Relaxed structures from a DFT study of an N vacancy near the interface of SiO2 on Si3N4

They can include metastable forms and reference structures, such as a clean host or a free molecule. Learned potentials proposed many of the starting structures, and made any amorphous part.

A periodic cell (H11N80O75Si97, charge -1), relaxed in r2SCAN:
263
Lattice="11.3 0 0 0 11.3 0 0.0291 0.0511 25.4063" pbc="T T T"
O 6.282 10.117 0.095
Si 6.844 8.599 0.248
Si 3.185 9.694 0.314
O 10.492 10.566 0.304
O 8.971 5.894 0.354
N 1.757 6.477 0.364
N 10.68 7.851 0.423
Si 9.625 2.248 0.669
O 4.973 5.917 0.786
N 4.17 8.347 0.83
O 11.072 2.951 0.92
N 1.65 9.235 0.902
Si 1.145 2.022 1.039
N 3.754 11.128 1.036
Si 6.105 4.797 1.074
Si 5.496 10.917 1.221
N 8.291 3.094 1.256
Si 3.442 3.871 1.36
Si 9.981 6.597 1.409
N 6.254 1.055 1.511
O 2.532 2.561 1.658
N 5.062 3.52 1.69
N 9.253 0.857 1.796
N 6.611 7.944 1.838
Si 10.617 11.113 1.867
Si 7.757 1.582 2.024
N 11.175 5.489 1.982
Si 1.488 6.153 2.003
N 0.67 0.873 2.18
N 2.69 5.02 2.364
N 7.094 5.269 2.425
Si 5.027 8.424 2.394
Si 1.287 9.144 2.617
Si 5.498 2.15 2.651
N 5.225 10.073 2.743
Si 8.014 3.867 2.784
Si 3.752 10.992 2.822
N 9.133 7.089 2.899
N 10.97 9.764 2.853
Si 7.378 6.911 2.977
H 10.248 9.066 2.997
N 1.444 7.506 3.169
N 7.049 2.512 3.366
Si 10.96 4.556 3.42
N 4.304 1.217 3.513
N 2.404 10.152 3.485
N 0.893 3.42 3.737
N 9.466 3.791 3.712
H 3.499 7.162 3.652
Si 0.71 1.687 3.797
N 4.404 7.595 3.776
Si 2.391 4.321 3.887
H 9.716 1.806 4.077
N 10.473 1.233 4.418
Si 9.654 6.665 4.525
N 11.12 5.88 4.609
N 6.846 7.406 4.609
N 3.594 3.534 4.712
N 1.969 1.119 4.835
Si 3.509 1.894 4.896
N 2.438 5.634 4.935
Si 1.261 6.81 4.912
N 8.416 5.511 5.104
Si 1.957 10.686 5.078
H 7.393 2.397 5.216
Si 5.261 7.304 5.24
Si 9.011 3.965 5.44
N 0.393 10.373 5.66
Si 10.311 0.272 5.764
Si 7.813 6.815 5.936
N 9.318 7.727 5.859
N 8.058 2.644 5.956
N 4.925 5.781 6.041
Si 3.476 4.79 6.118
H 5.601 10.849 6.149
N 3.155 10.143 6.227
H 10.896 4.878 6.309
N 8.964 10.631 6.285
N 4.15 1.64 6.487
N 10.188 4.22 6.614
N 5.318 8.41 6.703
Si 4.377 0.017 6.788
Si 9.377 9.04 6.91
N 10.789 0.843 7.276
Si 5.846 5.277 7.422
Si 3.877 9.021 7.352
Si 0.424 10.648 7.357
Si 4.37 3.082 7.485
N 2.272 5.225 7.473
N 7.117 6.513 7.458
Si 7.443 2.457 7.563
N 6.101 3.547 7.654
Si 1.762 6.823 7.654
Si 8.042 10.866 7.784
N 6.802 0.82 7.927
N 7.87 9.108 7.861
N 10.862 9.278 7.939
Si 6.52 8.085 7.963
N 1.672 0.231 8.142
Si 10.277 3.775 8.223
N 3.166 7.741 8.222
N 0.622 3.157 8.273
Si 0.544 1.501 8.409
N 8.934 2.708 8.501
N 4.261 10.682 8.495
Si 2.008 4.049 8.683
N 4.933 5.536 8.837
N 3.346 3.027 8.904
N 0.647 6.987 9.002
N 8.946 11.186 9.197
Si 5.678 0.358 9.271
Si 0.289 8.624 9.327
Si 4.285 6.976 9.419
N 10.245 4.865 9.549
N 5.628 8.096 9.494
Si 2.592 11.004 9.453
Si 9.404 1.495 9.613
H 5.224 4.918 9.584
H 9.33 5.036 9.94
N 1.744 9.562 9.895
N 11.088 1.291 9.971
N 5.105 1.524 10.214
N 1.685 4.77 10.228
Si 0.267 5.733 10.202
N 6.559 10.521 10.208
Si 3.657 2.238 10.442
N 2.377 1 10.672
Si 8.08 11.153 10.664
N 10.926 8.724 10.906
Si 5.9 9.104 10.861
N 8.429 1.566 10.999
N 3.82 6.491 11.014
H 8.82 7.09 11.016
Si 0.658 0.878 11.364
Si 2.907 4.994 11.386
Si 1.194 9.238 11.491
N 3.666 3.476 11.737
N 11.171 6.268 11.836
Si 9.994 7.567 11.762
N 4.473 9.177 11.898
O 7.041 8.705 11.981
N 8.721 10.736 12.235
Si 3.763 7.639 12.301
N 0.941 10.695 12.299
N 2.044 8.032 12.427
Si 9.085 1.156 12.497
N 10.782 1.605 12.601
O 2.236 5.436 12.817
O 5.64 4.737 12.923
Si 1.148 6.628 12.942
Si 7.445 9.937 13.007
N 6.101 11.063 13.025
Si 4.549 3.536 13.244
N 9.632 8.171 13.326
Si 4.614 10.258 13.293
H 10.178 9.008 13.509
O 3.269 11.141 13.528
O 5.429 2.257 13.639
O 8.063 1.613 13.702
N 4.673 7.051 13.735
Si 1.704 10.769 13.812
Si 6.028 5.961 13.904
O 7.482 6.746 13.913
Si 6.518 1.142 13.957
Si 0.124 1.909 14.128
O 1.22 3.089 14.172
O 0.817 6.899 14.522
Si 8.431 7.95 14.524
O 0.918 0.587 14.643
O 3.627 3.761 14.624
N 7.582 9.446 14.661
O 1.52 9.452 14.705
N 4.85 9.549 14.882
O 10.284 2.237 15.209
Si 4.522 7.92 15.222
O 6.198 5.162 15.321
Si 2.269 3.301 15.403
O 6.392 0.524 15.474
Si 1.531 8.031 15.455
Si 6.285 10.186 15.626
O 3.052 7.625 15.814
O 9.136 7.778 15.97
O 2.439 1.883 16.241
O 5.633 7.407 16.322
O 1.532 4.364 16.447
Si 6.333 5.979 16.703
Si 10.253 2.011 16.8
O 10.499 5.779 16.815
O 0.823 8.233 16.888
O 8.756 1.568 17.143
Si 9.309 6.789 17.23
O 6.148 9.951 17.241
O 0.086 0.965 17.259
O 7.827 6.107 17.328
Si 1.695 0.903 17.356
Si 0.222 4.67 17.397
O 1.969 10.579 17.481
O 10.6 3.365 17.582
O 5.475 5.144 17.75
Si 1.211 9.259 18.096
O 4.685 2.799 18.363
Si 7.977 1.788 18.531
O 7.28 3.253 18.591
Si 5.832 10.77 18.608
O 6.839 0.7 18.689
O 2.259 1.579 18.724
Si 5.803 3.916 18.731
O 9.678 7.497 18.657
O 11.082 9.71 18.726
O 4.378 0.169 18.752
O 0.609 5.134 18.884
Si 3.826 1.651 19.121
O 2.081 8.41 19.2
Si 9.977 8.84 19.538
O 9.057 1.482 19.687
O 8.552 9.561 19.769
O 6.026 9.841 19.929
O 5.731 4.619 20.179
O 3.818 6.559 20.191
Si 0.728 4.977 20.487
Si 2.49 7.468 20.476
O 3.921 2.119 20.664
O 1.829 3.81 20.704
O 1.3 6.441 20.936
Si 7.362 9.836 20.854
O 10.605 8.735 21.043
Si 4.821 5.615 21.073
Si 8.966 0.985 21.226
O 10.636 4.547 21.26
Si 3.12 3.247 21.5
O 7.66 11.324 21.48
O 10.234 0.054 21.596
O 2.866 8.442 21.725
O 8.948 2.407 22.006
O 3.974 4.55 21.958
O 5.769 6.546 21.965
O 7.253 8.711 22.014
Si 10.823 9.947 22.135
Si 10.027 3.552 22.438
O 1.101 10.249 22.371
O 2.647 2.466 22.805
Si 6.788 7.399 22.879
O 11.274 2.68 22.96
Si 2.159 9.178 22.97
O 8.071 6.479 23.262
O 10.091 9.449 23.482
Si 1.386 2.942 23.669
O 9.311 4.326 23.671
O 1.418 4.624 23.733
O 1.228 8.131 23.792
O 3.631 6.548 24.008
O 3.194 9.784 24.066
Si 8.306 5.355 24.426
N 6.082 7.762 24.393
Si 2.489 5.513 24.596
H 9.544 1.814 24.701
O 1.476 1.872 24.881
O 6.89 4.762 24.998
Si 4.669 7.156 25.138
Si 9.93 9.25 25.079
O 3.296 4.253 25.208
O 8.412 8.863 25.339
Si 1.035 7.981 25.392

A periodic cell (H11N80O75Si97, charge +3), relaxed in HSE06:
263
Lattice="11.3 0 0 0 11.3 0 0.0291 0.0511 25.4063" pbc="T T T"
O 8.399 8.82 0.022
O 6.321 10.201 0.129
N 1.785 6.539 0.278
Si 6.839 8.664 0.264
Si 3.209 9.796 0.254
O 10.418 10.634 0.332
O 9.053 5.875 0.366
N 10.719 7.929 0.433
Si 9.608 2.28 0.745
O 4.935 5.994 0.815
N 4.167 8.446 0.842
N 1.653 9.38 0.815
N 3.757 11.227 1.032
Si 1.209 2.033 1.109
Si 6.098 4.9 1.058
N 8.26 3.122 1.249
Si 5.492 10.989 1.224
O 11.036 3.09 1.28
Si 3.473 3.925 1.315
Si 9.985 6.696 1.39
N 6.239 1.123 1.575
O 2.602 2.581 1.624
N 5.077 3.613 1.709
N 9.26 0.934 1.886
Si 1.543 6.185 1.868
N 6.582 8.029 1.879
Si 10.599 11.142 1.87
N 11.22 5.611 2.036
Si 7.736 1.642 2.073
N 0.672 0.899 2.222
N 2.66 5.007 2.366
N 7.104 5.348 2.403
Si 5.008 8.529 2.417
Si 1.327 9.321 2.509
Si 5.488 2.248 2.666
Si 10.966 4.083 2.701
Si 7.994 3.95 2.76
N 5.204 10.185 2.76
Si 3.746 11.123 2.82
N 9.137 7.203 2.867
N 1.528 7.633 2.894
H 10.307 9.065 2.888
N 10.991 9.816 2.86
Si 7.372 6.975 2.966
N 7.043 2.61 3.4
N 9.543 3.805 3.543
N 2.421 10.249 3.506
N 4.244 1.403 3.555
N 0.893 3.383 3.674
H 3.588 7.159 3.675
H 9.733 1.463 3.923
Si 0.754 1.635 3.886
Si 2.289 4.368 3.904
N 4.399 7.729 3.85
Si 1.255 6.954 4.392
N 10.514 1.214 4.509
Si 9.684 6.845 4.485
N 6.806 7.308 4.632
N 2.435 5.885 4.778
N 2.003 1.132 4.972
N 8.563 5.542 4.982
N 11.189 6.449 4.963
H 5.667 10.918 5.008
Si 3.517 1.959 5.055
H 7.487 2.702 5.09
N 3.314 3.64 5.064
Si 2.088 10.68 5.185
Si 9.315 4.077 5.268
Si 5.26 7.381 5.306
N 0.504 10.269 5.716
Si 10.332 0.156 5.787
N 8.197 2.884 5.827
N 9.16 7.786 5.834
Si 7.823 6.731 5.893
Si 3.293 5.123 5.994
N 4.838 5.798 6.125
N 3.417 10.117 6.247
H 10.959 5.171 6.308
N 8.935 10.555 6.261
Si 4.969 11.157 6.268
N 4.401 1.503 6.472
N 10.394 4.347 6.548
N 5.35 8.394 6.843
Si 9.369 8.98 6.949
N 10.778 0.743 7.294
Si 7.723 2.966 7.397
N 2.305 5.187 7.399
Si 5.799 5.241 7.45
N 7.121 6.373 7.415
Si 0.423 10.542 7.402
N 6.186 11.175 7.542
N 6.128 3.469 7.622
Si 3.915 9.039 7.595
Si 7.843 10.679 7.642
Si 4.753 2.342 7.975
Si 6.617 7.968 8.03
N 7.959 8.973 7.955
N 10.794 9.223 7.975
Si 10.437 3.821 8.147
N 1.674 0.112 8.168
N 0.684 3.038 8.281
Si 0.539 1.366 8.437
N 9.036 2.825 8.424
Si 2.064 3.931 8.519
Si 2.092 6.444 8.547
N 3.324 7.584 8.473
N 3.389 3.001 8.782
N 4.997 5.407 8.927
N 4.027 10.212 8.916
N 8.486 0.148 9.013
N 0.577 6.943 9.073
Si 5.421 11.17 9.119
Si 0.15 8.568 9.388
N 5.017 1.467 9.472
Si 9.341 1.517 9.541
Si 2.504 10.806 9.515
H 5.389 4.799 9.636
N 10.34 4.779 9.57
Si 4.538 6.898 9.587
N 5.866 7.958 9.608
N 11.005 1.148 9.939
N 1.928 5.053 9.929
N 1.561 9.451 9.917
H 9.518 4.593 10.128
Si 3.602 2.141 10.322
Si 0.253 5.717 10.276
N 6.397 10.533 10.325
N 2.371 0.924 10.628
Si 7.876 11.306 10.637
N 8.408 1.677 10.95
N 10.818 8.574 10.976
Si 5.963 9.024 10.975
N 4.012 6.412 11.126
H 8.77 6.848 11.186
Si 3.072 4.96 11.316
Si 0.585 0.774 11.381
Si 1.108 9.1 11.533
N 3.74 3.374 11.588
N 11.182 6.13 11.905
Si 9.934 7.41 11.881
O 7.16 8.686 12.014
N 4.537 9.063 11.975
N 8.671 10.808 12.113
N 0.947 10.605 12.274
Si 3.8 7.569 12.4
N 2.052 7.887 12.361
Si 9.07 1.19 12.452
N 10.787 1.555 12.567
O 2.244 5.266 12.677
O 5.557 4.701 12.968
Si 1.207 6.492 12.96
Si 7.515 9.942 13.026
N 6.124 11.017 13.031
Si 4.52 3.459 13.244
Si 4.663 10.18 13.348
N 9.619 8.052 13.42
O 5.404 2.173 13.54
O 3.292 11.041 13.482
O 8.036 1.63 13.637
H 10.288 8.763 13.696
N 4.61 6.982 13.844
Si 1.734 10.688 13.793
Si 6.52 1.111 13.953
Si 5.975 5.899 13.994
O 7.396 6.735 13.965
Si 0.106 1.819 14.136
O 1.133 3.049 14.207
O 0.956 6.779 14.534
O 0.954 0.518 14.591
O 3.555 3.645 14.557
Si 8.377 7.906 14.598
O 1.546 9.333 14.615
N 7.631 9.464 14.674
N 4.904 9.504 14.919
O 10.212 2.027 15.167
Si 4.544 7.894 15.323
Si 2.212 3.247 15.422
O 6.175 5.085 15.382
O 6.404 0.524 15.465
Si 1.569 7.974 15.486
Si 6.323 10.189 15.661
O 3.08 7.649 15.933
O 9.051 7.746 16.045
O 2.386 1.846 16.256
O 1.539 4.361 16.429
O 5.685 7.36 16.36
Si 10.208 1.948 16.78
Si 6.342 5.912 16.769
O 10.527 5.814 16.854
O 0.789 8.239 16.855
O 8.713 1.549 17.162
O 0.057 0.942 17.279
Si 9.291 6.752 17.297
O 6.152 9.969 17.259
Si 1.661 0.878 17.4
O 10.564 3.361 17.426
Si 0.215 4.646 17.374
O 7.839 6.011 17.376
O 1.943 10.559 17.482
O 5.447 5.123 17.811
Si 1.193 9.235 18.09
O 4.647 2.791 18.456
Si 7.946 1.788 18.552
O 7.248 3.246 18.619
Si 5.81 10.773 18.637
O 6.814 0.699 18.725
O 9.642 7.473 18.718
O 11.07 9.666 18.733
O 4.354 0.158 18.788
O 2.231 1.557 18.755
Si 5.777 3.898 18.796
O 0.615 5.004 18.882
Si 3.789 1.627 19.181
O 2.084 8.371 19.158
Si 9.959 8.832 19.565
O 9.037 1.499 19.701
O 8.544 9.566 19.798
O 6.01 9.83 19.942
O 5.725 4.603 20.243
O 3.825 6.555 20.25
Si 0.707 4.962 20.485
Si 2.484 7.461 20.453
O 3.848 2.074 20.738
O 1.778 3.797 20.822
O 1.284 6.435 20.89
Si 7.344 9.851 20.859
Si 4.818 5.602 21.125
O 10.597 8.776 21.073
Si 8.925 1.006 21.232
O 10.583 4.587 21.239
O 7.635 11.334 21.495
O 10.204 0.106 21.637
Si 3.097 3.231 21.565
O 2.832 8.479 21.682
O 8.887 2.432 22.016
O 3.955 4.538 22.011
O 5.774 6.518 22.037
O 7.224 8.738 22.034
Si 10.813 10.001 22.131
Si 9.959 3.592 22.387
O 1.089 10.323 22.378
O 2.618 2.489 22.914
O 11.215 2.741 22.932
Si 6.781 7.434 22.886
Si 2.168 9.251 22.913
O 8.091 6.566 23.315
O 10.095 9.505 23.503
Si 1.307 3.028 23.635
O 9.276 4.345 23.666
O 1.391 4.694 23.729
O 1.25 8.201 23.758
O 3.671 6.614 23.991
O 3.223 9.846 24.021
Si 8.325 5.408 24.418
N 6.09 7.825 24.424
Si 2.522 5.569 24.506
H 9.873 1.91 24.784
O 1.209 2.05 24.948
O 6.902 4.853 25.024
Si 4.669 7.239 25.142
Si 9.916 9.299 25.074
O 3.296 4.317 25.186
Si 1.059 8.069 25.339

A periodic cell (H11N80O75Si97, charge +2, net moment 1 μB), relaxed in HSE06:
263
Lattice="11.3 0 0 0 11.3 0 0.0291 0.0511 25.4063" pbc="T T T"
O 6.272 10.176 0.131
O 8.923 5.93 0.329
N 1.754 6.489 0.276
Si 6.829 8.654 0.252
Si 3.181 9.76 0.272
O 10.443 10.615 0.321
N 10.684 7.888 0.4
Si 9.589 2.277 0.684
O 4.945 5.972 0.822
N 4.149 8.412 0.84
N 1.629 9.309 0.811
Si 1.117 2.045 1.045
O 11.037 2.96 0.977
Si 6.071 4.839 1.071
N 3.731 11.188 1.051
Si 5.467 10.964 1.244
N 8.248 3.118 1.27
Si 9.956 6.628 1.342
Si 3.419 3.881 1.356
N 6.215 1.095 1.581
O 2.501 2.585 1.678
N 5.032 3.571 1.742
N 9.226 0.904 1.846
N 11.144 5.489 1.901
Si 1.458 6.131 1.87
N 6.574 8.015 1.862
Si 10.579 11.152 1.868
Si 7.728 1.623 2.055
N 0.656 0.893 2.204
N 2.653 5.023 2.381
N 7.063 5.31 2.424
Si 4.993 8.497 2.402
Si 1.26 9.222 2.494
Si 5.478 2.208 2.69
Si 7.98 3.911 2.779
N 10.951 9.796 2.84
N 5.174 10.147 2.784
Si 3.71 11.081 2.83
Si 7.345 6.947 2.942
N 9.101 7.116 2.851
N 1.392 7.548 2.922
H 10.248 9.065 2.888
Si 10.927 4.545 3.318
N 7.027 2.567 3.404
N 2.373 10.176 3.466
N 4.243 1.346 3.603
N 0.864 3.432 3.749
N 9.458 3.789 3.679
H 3.494 7.203 3.669
Si 0.712 1.685 3.806
N 4.388 7.65 3.811
Si 2.293 4.375 3.91
H 9.706 1.727 3.996
N 10.48 1.27 4.45
Si 9.605 6.654 4.44
N 11.081 5.89 4.499
Si 1.117 6.968 4.531
N 6.826 7.396 4.627
N 2.337 5.854 4.826
N 1.955 1.105 4.908
Si 3.455 1.95 5.045
H 7.449 2.418 5.141
N 3.341 3.636 5.053
N 8.393 5.49 5.051
Si 1.926 10.637 5.064
Si 5.256 7.338 5.252
Si 9.047 3.975 5.398
Si 10.318 0.255 5.74
N 0.366 10.352 5.653
N 9.313 7.681 5.822
N 8.089 2.656 5.916
Si 7.814 6.782 5.908
Si 3.292 5.129 5.978
H 5.52 10.786 6.021
N 4.852 5.782 6.107
N 8.985 10.597 6.248
H 10.824 5.021 6.336
N 3.068 9.993 6.284
N 4.127 1.56 6.626
N 10.161 4.314 6.634
Si 4.3 11.179 6.717
N 5.293 8.36 6.775
Si 9.4 9.001 6.844
N 10.767 0.807 7.284
Si 0.415 10.617 7.339
N 2.335 5.227 7.427
Si 5.839 5.228 7.431
N 7.108 6.451 7.427
Si 7.49 2.417 7.486
Si 3.86 8.928 7.475
N 6.066 3.47 7.61
Si 8.105 10.817 7.741
N 6.839 0.744 7.821
N 7.904 9.071 7.818
N 10.841 9.256 7.917
Si 4.665 2.497 8.021
Si 6.579 8.041 7.963
N 1.677 0.217 8.11
Si 10.248 3.784 8.212
N 0.595 3.136 8.262
Si 0.531 1.462 8.393
N 8.939 2.684 8.474
Si 1.983 3.993 8.537
N 3.314 7.631 8.513
N 4.266 10.533 8.461
Si 2.079 6.476 8.552
N 3.302 3.084 8.872
N 5.039 5.454 8.919
Si 5.724 0.198 9.091
N 0.561 6.993 9.058
N 8.919 11.167 9.201
Si 0.219 8.646 9.33
Si 2.564 10.946 9.415
N 4.996 1.621 9.533
Si 9.425 1.464 9.591
H 5.417 4.84 9.631
N 10.264 4.789 9.622
Si 4.566 6.927 9.575
N 5.83 8.068 9.558
N 1.704 9.531 9.85
N 11.117 1.259 9.961
N 1.877 5.113 9.954
H 9.439 4.696 10.2
Si 0.199 5.761 10.256
N 6.505 10.599 10.264
Si 3.59 2.224 10.37
N 2.443 0.943 10.63
Si 8.074 11.186 10.686
N 10.921 8.703 10.933
Si 5.971 9.113 10.923
N 8.455 1.591 10.975
N 4.024 6.449 11.112
H 8.834 7.052 11.066
Si 3.047 5.017 11.321
Si 0.643 0.823 11.384
Si 1.215 9.188 11.478
N 3.709 3.435 11.639
Si 9.986 7.56 11.822
N 11.174 6.24 11.879
N 4.541 9.146 11.925
O 7.148 8.746 11.98
N 8.746 10.778 12.232
N 2.094 7.955 12.335
N 1.016 10.66 12.267
Si 3.834 7.626 12.366
Si 9.102 1.188 12.495
N 10.817 1.574 12.585
O 2.229 5.342 12.683
Si 1.205 6.582 12.931
O 5.58 4.735 12.952
N 6.144 11.057 13.015
Si 7.512 9.956 13.051
Si 4.53 3.51 13.26
Si 4.675 10.237 13.33
N 9.631 8.155 13.376
O 5.414 2.216 13.548
O 3.329 11.127 13.485
H 10.246 8.916 13.639
O 8.05 1.666 13.652
N 4.66 7.041 13.8
Si 1.777 10.739 13.795
Si 6.532 1.148 13.949
O 7.448 6.758 13.913
Si 6.015 5.943 13.956
Si 0.132 1.847 14.147
O 1.164 3.074 14.215
O 0.944 6.861 14.503
O 0.97 0.54 14.606
O 3.577 3.701 14.582
Si 8.411 7.933 14.569
O 1.627 9.382 14.615
N 7.611 9.462 14.687
N 4.896 9.543 14.9
O 10.233 2.061 15.173
O 6.21 5.134 15.345
Si 4.56 7.924 15.292
Si 2.234 3.279 15.438
O 6.409 0.541 15.455
Si 1.594 8.017 15.472
Si 6.316 10.207 15.662
O 3.101 7.641 15.898
O 9.104 7.759 16.002
O 2.408 1.868 16.253
O 5.705 7.396 16.329
O 1.552 4.38 16.45
Si 6.365 5.949 16.74
Si 10.221 1.973 16.786
O 10.545 5.829 16.826
O 0.813 8.277 16.839
O 8.727 1.565 17.161
O 0.075 0.97 17.278
O 7.859 6.053 17.343
Si 9.32 6.778 17.269
O 6.15 9.982 17.256
Si 1.679 0.902 17.399
O 10.568 3.384 17.434
Si 0.221 4.669 17.388
O 1.953 10.583 17.488
O 5.471 5.145 17.767
Si 1.194 9.261 18.093
O 4.67 2.812 18.385
Si 7.96 1.805 18.555
O 7.263 3.265 18.605
Si 5.822 10.79 18.638
O 6.825 0.716 18.71
O 2.254 1.587 18.745
O 9.663 7.495 18.687
O 11.062 9.693 18.714
O 4.367 0.18 18.759
Si 5.789 3.921 18.763
O 0.577 5.047 18.895
Si 3.82 1.659 19.144
O 2.066 8.388 19.163
Si 9.964 8.846 19.558
O 9.046 1.509 19.701
O 8.538 9.558 19.789
O 6.016 9.851 19.942
O 5.719 4.636 20.2
O 3.798 6.556 20.199
Si 0.713 4.964 20.5
Si 2.472 7.468 20.456
O 3.918 2.123 20.683
O 1.816 3.809 20.743
O 1.278 6.443 20.9
Si 7.35 9.851 20.866
Si 4.801 5.625 21.089
O 10.608 8.771 21.055
Si 8.948 1.004 21.236
O 10.622 4.555 21.282
Si 3.116 3.246 21.519
O 7.651 11.336 21.487
O 10.223 0.087 21.605
O 2.842 8.473 21.682
O 8.923 2.42 22.023
O 3.963 4.552 21.978
O 5.726 6.575 21.984
O 7.227 8.737 22.033
Si 10.822 9.988 22.134
Si 9.997 3.565 22.445
O 1.097 10.301 22.37
O 2.635 2.449 22.816
Si 6.754 7.427 22.877
Si 2.165 9.226 22.927
O 11.238 2.702 22.997
O 8.023 6.489 23.255
O 10.091 9.495 23.49
Si 1.371 2.945 23.652
O 9.27 4.334 23.681
O 1.445 4.622 23.707
O 1.24 8.165 23.743
O 3.665 6.571 24.004
O 3.212 9.82 24.033
Si 8.259 5.367 24.404
N 6.077 7.806 24.415
Si 2.522 5.519 24.532
H 9.521 1.827 24.726
O 1.447 1.909 24.899
O 6.85 4.782 25.011
Si 9.913 9.295 25.071
O 3.305 4.28 25.217
Si 4.662 7.202 25.151
Si 1.034 8.012 25.327
O 8.406 8.906 25.389
